Relaxed structures: Fm-3m NiO(100) on Fd-3m ZnGa2O4(100)

2 cells of NiO(100) on 1 of ZnGa2O4(100), with [011] along [011]; the film is strained by +0.4% and +0.2% in the plane and +0.1% along its normal. The learned potential PET-MAD placed the film on the substrate, for up to three pairs of terminations. DFT then relaxed up to 6 Å on each side of the interface, with the rest of the substrate held and the rest of the film rigid, and the same atoms of each slab alone.

The strained slab of Fm-3m NiO(100) alone (36 Ni and 36 O atoms), relaxed in r2SCAN+rVV10:
72
Lattice="5.8848 0 0 0 5.8848 0 0 0 30.24" pbc="T T F"
Ni 0.23 1.461 6.831
Ni 3.172 1.46 6.831
O 1.701 2.936 6.815
O 4.644 2.935 6.815
Ni 0.23 4.403 6.83
Ni 3.172 4.403 6.83
O 1.701 5.878 6.815
O 4.644 5.878 6.815
Ni 1.702 0 8.867
Ni 4.644 0 8.867
O 0.231 1.473 8.882
O 3.173 1.473 8.882
Ni 1.702 2.943 8.867
Ni 4.644 2.943 8.867
O 0.23 4.415 8.882
O 3.173 4.415 8.882
O 1.703 0.001 10.962
O 4.645 0.001 10.962
Ni 0.231 1.472 10.959
Ni 3.174 1.472 10.959
O 1.702 2.943 10.962
O 4.645 2.943 10.962
Ni 0.231 4.415 10.959
Ni 3.174 4.415 10.959
Ni 1.704 0.001 13.044
Ni 4.646 0.001 13.044
O 0.233 1.472 13.044
O 3.175 1.472 13.044
Ni 1.704 2.943 13.044
Ni 4.646 2.943 13.044
O 0.233 4.414 13.044
O 3.175 4.414 13.044
O 1.704 0.006 15.121
O 4.646 0.006 15.121
Ni 0.233 1.477 15.121
Ni 3.175 1.477 15.121
O 1.704 2.948 15.121
O 4.646 2.948 15.121
Ni 0.233 4.419 15.121
Ni 3.175 4.419 15.121
Ni 1.704 0.011 17.197
Ni 4.646 0.011 17.197
O 0.233 1.482 17.197
O 3.175 1.482 17.197
Ni 1.704 2.953 17.197
Ni 4.646 2.953 17.197
O 0.233 4.425 17.197
O 3.175 4.425 17.197
O 1.703 0.011 19.285
O 4.645 0.011 19.285
Ni 0.232 1.482 19.303
Ni 3.174 1.482 19.303
O 1.703 2.953 19.285
O 4.645 2.953 19.285
Ni 0.231 4.424 19.304
Ni 3.174 4.424 19.304
Ni 1.701 0.011 21.403
Ni 4.643 0.011 21.403
O 0.23 1.482 21.382
O 3.172 1.482 21.382
Ni 1.701 2.953 21.403
Ni 4.643 2.953 21.403
O 0.23 4.424 21.384
O 3.172 4.424 21.384
O 1.701 0.01 23.511
O 4.644 0.01 23.511
Ni 0.23 1.481 23.497
Ni 3.173 1.481 23.497
O 1.702 2.952 23.511
O 4.644 2.952 23.511
Ni 0.23 4.424 23.498
Ni 3.172 4.424 23.498

The interface (18 Ga, 36 Ni, 72 O and 9 Zn atoms), relaxed in r2SCAN+rVV10:
135
Lattice="5.8848 0 0 0 5.8848 0 0 0 51.2" pbc="T T F"
O 1.332 3.342 6.554
O 4.409 5.254 6.942
Ga 5.814 4.226 7.025
Zn 2.412 2.984 8.021
Ga 4.343 5.882 8.743
O 5.83 1.241 8.871
O 2.846 1.336 8.96
O 0.041 4.487 8.958
O 2.821 4.586 9.097
Ga 1.335 0.024 9.187
Zn 5.871 2.815 10.024
O 4.246 0.009 10.903
O 1.597 0.03 11.065
Ga 2.969 1.47 11.055
O 1.618 2.926 11.14
O 4.271 2.94 11.139
Ga 2.954 4.426 11.055
Zn 5.804 0 12.1
O 2.942 1.605 13.034
O 2.942 4.279 13.034
Ga 1.471 2.942 13.129
Ga 4.414 2.942 13.129
O 0 1.605 13.224
O 0 4.279 13.224
Zn 2.942 0 14.17
O 1.337 2.942 15.115
O 4.548 2.942 15.115
Ga 0 1.471 15.21
Ga 0 4.414 15.21
O 1.337 0 15.305
O 4.548 0 15.305
Zn 2.942 2.942 16.25
O 0 1.337 17.196
O 0 4.548 17.196
Ga 1.471 0 17.291
Ga 4.414 0 17.291
O 2.942 1.337 17.386
O 2.942 4.548 17.386
Zn 0 2.942 18.331
O 1.605 0 19.276
O 4.279 0 19.276
Ga 2.942 1.471 19.371
Ga 2.942 4.414 19.371
O 1.605 2.942 19.466
O 4.279 2.942 19.466
Zn 5.883 5.813 20.408
O 2.95 1.613 21.378
Ga 4.424 2.967 21.448
O 2.944 4.276 21.37
O 5.882 1.598 21.452
Ga 1.464 2.962 21.454
O 0.003 4.25 21.594
Zn 2.998 5.859 22.534
Ga 5.875 1.329 23.33
O 1.299 2.841 23.438
O 4.569 2.854 23.5
O 4.628 5.847 23.591
O 1.368 0.016 23.699
Ga 5.853 4.365 23.776
Zn 2.934 2.374 24.383
O 0.382 4.428 25.634
O 2.757 1.235 25.817
Ga 1.576 5.778 25.752
Ni 0.041 4.244 27.719
O 1.523 5.733 27.724
Ni 3.019 1.373 27.794
Ni 0.014 1.376 27.91
O 1.525 2.813 27.927
O 4.477 2.812 27.904
Ni 3.046 4.226 27.921
O 4.479 5.744 27.895
O 0.078 1.329 29.934
O 3.004 1.334 29.924
Ni 1.532 2.815 29.929
Ni 4.482 2.817 29.934
O 0.07 4.292 29.921
O 2.993 4.303 29.939
Ni 1.535 5.751 29.918
Ni 4.483 5.752 29.914
Ni 0.066 1.346 32.006
Ni 3.008 1.347 31.994
O 1.537 2.818 32.011
O 4.479 2.819 32.002
Ni 0.065 4.292 31.994
Ni 3.007 4.292 32.008
O 1.536 5.762 31.997
O 4.479 5.761 32.008
O 0.066 1.354 34.073
O 3.008 1.354 34.073
Ni 1.537 2.825 34.073
Ni 4.479 2.825 34.073
O 0.066 4.296 34.073
O 3.008 4.296 34.073
Ni 1.537 5.768 34.073
Ni 4.479 5.768 34.073
Ni 0.066 1.359 36.149
Ni 3.008 1.359 36.149
O 1.537 2.83 36.149
O 4.479 2.83 36.149
Ni 0.066 4.302 36.149
Ni 3.008 4.302 36.149
O 1.537 5.773 36.149
O 4.479 5.773 36.149
O 0.066 1.364 38.225
O 3.008 1.364 38.225
Ni 1.537 2.836 38.225
Ni 4.479 2.836 38.225
O 0.066 4.307 38.225
O 3.008 4.307 38.225
Ni 1.537 5.778 38.225
Ni 4.479 5.778 38.225
Ni 0.065 1.364 40.331
Ni 3.007 1.364 40.331
O 1.536 2.835 40.314
O 4.478 2.835 40.314
Ni 0.064 4.307 40.332
Ni 3.007 4.307 40.332
O 1.535 5.778 40.314
O 4.478 5.778 40.314
O 0.062 1.364 42.411
O 3.005 1.364 42.411
Ni 1.534 2.836 42.432
Ni 4.476 2.836 42.432
O 0.063 4.306 42.413
O 3.006 4.306 42.413
Ni 1.534 5.778 42.432
Ni 4.476 5.778 42.432
Ni 0.063 1.363 44.525
Ni 3.006 1.363 44.525
O 1.535 2.835 44.54
O 4.477 2.835 44.54
Ni 0.063 4.306 44.526
Ni 3.005 4.306 44.526
O 1.534 5.777 44.539
O 4.477 5.777 44.539
